Relaxed structures from a DFT study of the etch step HF(g) → F (on 1 Sn) + H (on 1 O) (HF splitting its H-F bond, starting over Sn and O) on bare rutile SnO2(110)

They can include metastable forms and reference structures, such as a clean host or a free molecule. Learned potentials proposed many of the starting structures, and made any amorphous part.

A slab (96 O and 48 Sn atoms), relaxed in r2SCAN+rVV10 with the first 72 atoms held:
144
Lattice="11.7086 0 0 4.0184 10.9974 0 0 0 27.5" pbc="T T F"
O 7.163 0.916 6
O 9.784 2.749 6
O 12.405 4.582 6
O 3.318 6.415 6
O 5.939 8.248 6
O 8.56 10.081 6
Sn 5.852 0 7.164
Sn 8.473 1.833 7.164
Sn 11.095 3.666 7.164
Sn 13.716 5.498 7.164
Sn 4.628 7.331 7.164
Sn 7.25 9.164 7.164
O 9.682 0.104 7.285
O 4.644 1.728 7.286
O 12.303 1.937 7.285
O 7.265 3.561 7.286
O 3.216 3.77 7.285
O 9.886 5.394 7.286
O 5.837 5.603 7.285
O 12.507 7.226 7.286
O 8.458 7.436 7.285
O 3.42 9.059 7.286
O 11.079 9.269 7.285
O 6.041 10.892 7.286
Sn 11.706 0 7.57
Sn 2.619 1.833 7.57
Sn 5.24 3.666 7.57
Sn 7.861 5.498 7.57
Sn 10.482 7.331 7.57
Sn 13.104 9.164 7.57
O 7.163 0.916 8.616
O 9.784 2.749 8.616
O 12.405 4.582 8.616
O 3.318 6.415 8.616
O 5.939 8.248 8.616
O 8.56 10.08 8.616
O 11.706 0 9.556
O 2.619 1.833 9.556
O 5.24 3.666 9.556
O 7.861 5.499 9.556
O 10.482 7.332 9.556
O 13.103 9.165 9.556
Sn 7.163 0.916 10.634
Sn 9.784 2.749 10.634
Sn 12.405 4.582 10.634
Sn 3.317 6.415 10.634
Sn 5.939 8.248 10.634
Sn 8.56 10.081 10.634
O 9.226 0.756 10.745
O 5.099 1.077 10.744
O 11.847 2.589 10.745
O 7.72 2.91 10.744
O 2.76 4.421 10.745
O 10.341 4.743 10.744
O 5.381 6.254 10.745
O 12.962 6.576 10.744
O 8.002 8.087 10.745
O 3.875 8.409 10.744
O 10.623 9.92 10.745
O 6.496 10.242 10.744
Sn 1.308 0.916 10.898
Sn 3.929 2.749 10.898
Sn 6.551 4.582 10.898
Sn 9.172 6.415 10.898
Sn 11.793 8.248 10.898
Sn 14.414 10.081 10.898
O 11.706 0 12.166
O 2.619 1.833 12.166
O 5.24 3.666 12.166
O 7.861 5.498 12.166
O 10.482 7.331 12.166
O 13.104 9.164 12.166
O 7.163 0.917 12.719
O 9.784 2.749 12.719
O 12.405 4.582 12.719
O 3.317 6.415 12.719
O 5.939 8.248 12.719
O 8.56 10.081 12.719
Sn 5.852 0 13.987
Sn 8.473 1.833 13.986
Sn 11.094 3.666 13.987
Sn 13.716 5.499 13.986
Sn 4.628 7.332 13.987
Sn 7.249 9.165 13.986
O 9.642 0.161 14.141
O 4.683 1.672 14.14
O 12.264 1.994 14.141
O 7.304 3.505 14.141
O 3.176 3.827 14.141
O 9.925 5.338 14.141
O 5.797 5.66 14.141
O 12.546 7.171 14.141
O 8.418 7.493 14.141
O 3.459 9.004 14.141
O 11.04 9.325 14.141
O 6.08 10.837 14.141
Sn 11.706 0 14.25
Sn 2.619 1.833 14.25
Sn 5.24 3.666 14.25
Sn 7.861 5.499 14.25
Sn 10.482 7.332 14.25
Sn 13.103 9.164 14.25
O 7.163 0.917 15.329
O 9.784 2.749 15.329
O 12.405 4.583 15.329
O 3.317 6.415 15.329
O 5.939 8.248 15.329
O 8.56 10.081 15.329
O 11.707 0 16.268
O 2.619 1.833 16.268
O 5.24 3.666 16.268
O 7.861 5.499 16.268
O 10.483 7.332 16.268
O 13.103 9.164 16.268
Sn 7.163 0.917 17.313
Sn 9.784 2.749 17.313
Sn 12.405 4.583 17.313
Sn 3.318 6.415 17.313
Sn 5.939 8.248 17.313
Sn 8.56 10.081 17.313
O 9.188 0.812 17.598
O 5.138 1.021 17.599
O 11.809 2.645 17.598
O 7.76 2.854 17.598
O 2.721 4.478 17.598
O 10.381 4.687 17.598
O 5.343 6.31 17.598
O 13.002 6.52 17.599
O 7.964 8.143 17.598
O 3.914 8.353 17.598
O 10.585 9.976 17.598
O 6.535 10.186 17.599
Sn 1.309 0.917 17.718
Sn 3.93 2.75 17.718
Sn 6.551 4.582 17.718
Sn 9.172 6.415 17.718
Sn 11.794 8.249 17.718
Sn 14.415 10.081 17.719
O 11.707 0.001 18.884
O 2.619 1.833 18.883
O 5.24 3.667 18.883
O 7.861 5.5 18.883
O 10.483 7.332 18.883
O 13.104 9.165 18.884

A slab (1 F, 1 H, 96 O and 48 Sn atoms), relaxed in r2SCAN+rVV10 with the first 72 atoms held:
146
Lattice="11.7086 0 0 4.0184 10.9974 0 0 0 27.5" pbc="T T F"
O 7.163 0.916 6
O 9.784 2.749 6
O 12.405 4.582 6
O 3.318 6.415 6
O 5.939 8.248 6
O 8.56 10.081 6
Sn 5.852 0 7.164
Sn 8.473 1.833 7.164
Sn 11.095 3.666 7.164
Sn 13.716 5.498 7.164
Sn 4.628 7.331 7.164
Sn 7.25 9.164 7.164
O 9.682 0.104 7.285
O 4.644 1.728 7.286
O 12.303 1.937 7.285
O 7.265 3.561 7.286
O 3.216 3.77 7.285
O 9.886 5.394 7.286
O 5.837 5.603 7.285
O 12.507 7.226 7.286
O 8.458 7.436 7.285
O 3.42 9.059 7.286
O 11.079 9.269 7.285
O 6.041 10.892 7.286
Sn 11.706 0 7.57
Sn 2.619 1.833 7.57
Sn 5.24 3.666 7.57
Sn 7.861 5.498 7.57
Sn 10.482 7.331 7.57
Sn 13.104 9.164 7.57
O 7.163 0.916 8.616
O 9.784 2.749 8.616
O 12.405 4.582 8.616
O 3.318 6.415 8.616
O 5.939 8.248 8.616
O 8.56 10.08 8.616
O 11.706 0 9.556
O 2.619 1.833 9.556
O 5.24 3.666 9.556
O 7.861 5.499 9.556
O 10.482 7.332 9.556
O 13.103 9.165 9.556
Sn 7.163 0.916 10.634
Sn 9.784 2.749 10.634
Sn 12.405 4.582 10.634
Sn 3.317 6.415 10.634
Sn 5.939 8.248 10.634
Sn 8.56 10.081 10.634
O 9.226 0.756 10.745
O 5.099 1.077 10.744
O 11.847 2.589 10.745
O 7.72 2.91 10.744
O 2.76 4.421 10.745
O 10.341 4.743 10.744
O 5.381 6.254 10.745
O 12.962 6.576 10.744
O 8.002 8.087 10.745
O 3.875 8.409 10.744
O 10.623 9.92 10.745
O 6.496 10.242 10.744
Sn 1.308 0.916 10.898
Sn 3.929 2.749 10.898
Sn 6.551 4.582 10.898
Sn 9.172 6.415 10.898
Sn 11.793 8.248 10.898
Sn 14.414 10.081 10.898
O 11.706 0 12.166
O 2.619 1.833 12.166
O 5.24 3.666 12.166
O 7.861 5.498 12.166
O 10.482 7.331 12.166
O 13.104 9.164 12.166
O 7.171 0.949 12.724
O 9.772 2.767 12.743
O 12.371 4.586 12.724
O 3.319 6.418 12.716
O 5.938 8.249 12.72
O 8.556 10.081 12.716
Sn 5.855 0.007 13.968
Sn 8.485 1.847 14.044
Sn 11.077 3.659 14.044
Sn 13.707 5.498 13.968
Sn 4.623 7.337 13.987
Sn 7.246 9.171 13.987
O 9.644 0.161 14.138
O 4.676 1.673 14.142
O 12.263 1.992 14.138
O 3.17 3.827 14.102
O 5.798 5.665 14.142
O 12.548 7.177 14.142
O 8.413 7.494 14.143
O 3.457 9.005 14.146
O 11.041 9.331 14.102
O 6.079 10.839 14.146
O 7.295 3.523 14.188
Sn 5.225 3.668 14.225
O 9.912 5.352 14.188
Sn 7.854 5.508 14.246
Sn 10.485 7.347 14.226
Sn 11.702 0.006 14.254
Sn 2.612 1.839 14.251
Sn 13.101 9.173 14.251
O 7.152 0.882 15.316
O 12.441 4.58 15.316
O 3.327 6.403 15.328
O 5.942 8.244 15.33
O 8.568 10.068 15.327
O 9.793 2.737 15.407
O 5.144 3.708 16.234
O 10.475 7.436 16.234
O 2.609 1.848 16.27
O 7.806 5.577 16.303
O 13.093 9.179 16.27
O 4.022 10.989 16.27
Sn 7.149 0.921 17.298
Sn 12.405 4.597 17.298
Sn 3.323 6.415 17.312
Sn 5.923 8.271 17.31
Sn 8.558 10.076 17.312
O 7.676 2.875 17.383
O 10.389 4.772 17.383
Sn 9.764 2.777 17.488
O 9.144 0.806 17.588
O 5.121 1.026 17.568
O 11.828 2.683 17.589
O 2.722 4.492 17.637
Sn 6.494 4.54 17.595
O 5.372 6.315 17.642
Sn 9.231 6.454 17.594
O 13.002 6.538 17.569
O 7.948 8.117 17.643
O 3.906 8.35 17.593
O 10.57 9.98 17.637
O 6.54 10.192 17.593
Sn 1.289 0.943 17.718
Sn 3.905 2.743 17.729
Sn 11.807 8.269 17.729
Sn 14.395 10.108 17.718
O 11.706 -0.001 18.878
O 2.622 1.812 18.897
O 5.259 3.666 18.858
O 7.928 5.404 18.886
O 10.475 7.314 18.858
O 13.122 9.154 18.897
F 9.512 3.137 19.394
H 8.401 4.726 19.41
